Relaxed surfaces of AlGaAs2Cd2S2 (P21)

Miller indices refer to the conventional cell with roughly a = 8.1 Å, b = 6.7 Å, c = 7.0 Å, beta = 90.1°. A slab's termination, or an adsorbate's site, needn't be the most stable one. Unless it was free, the lattice is the bulk crystal's, which may come from another functional.

A (100) slab (4 Al, 8 As, 8 Cd, 4 Ga and 8 S atoms), relaxed in r2SCAN:
32
Lattice="6.6683 0 0 0 7.0489 0 0 0 28.4697" pbc="T T F"
S 2.768 3.922 7.091
S 6.093 6.63 7.1
Cd 0.374 4.358 7.63
Cd 3.693 6.182 7.665
Al 6.624 0.516 9.098
Ga 3.301 2.972 9.139
As 5.75 2.804 9.238
As 2.406 0.697 9.266
Ga 6.631 4.073 11.137
As 2.415 4.213 11.072
As 5.736 6.349 11.053
Al 3.282 6.504 11.19
Cd 0.11 0.586 13.051
Cd 3.449 2.928 13.078
S 2.694 0.451 13.165
S 6.025 3.045 13.152
S 2.691 3.974 15.318
S 6.028 6.569 15.305
Cd 0.115 4.091 15.392
Cd 3.444 6.433 15.419
Al 6.616 0.515 17.28
Ga 3.297 2.946 17.333
As 2.401 0.67 17.416
As 5.749 2.806 17.397
As 2.416 4.215 19.232
As 5.74 6.322 19.204
Ga 6.635 4.047 19.331
Al 3.29 6.503 19.372
Cd 0.359 0.837 20.805
Cd 3.708 2.661 20.84
S 2.759 0.389 21.37
S 6.102 3.097 21.379
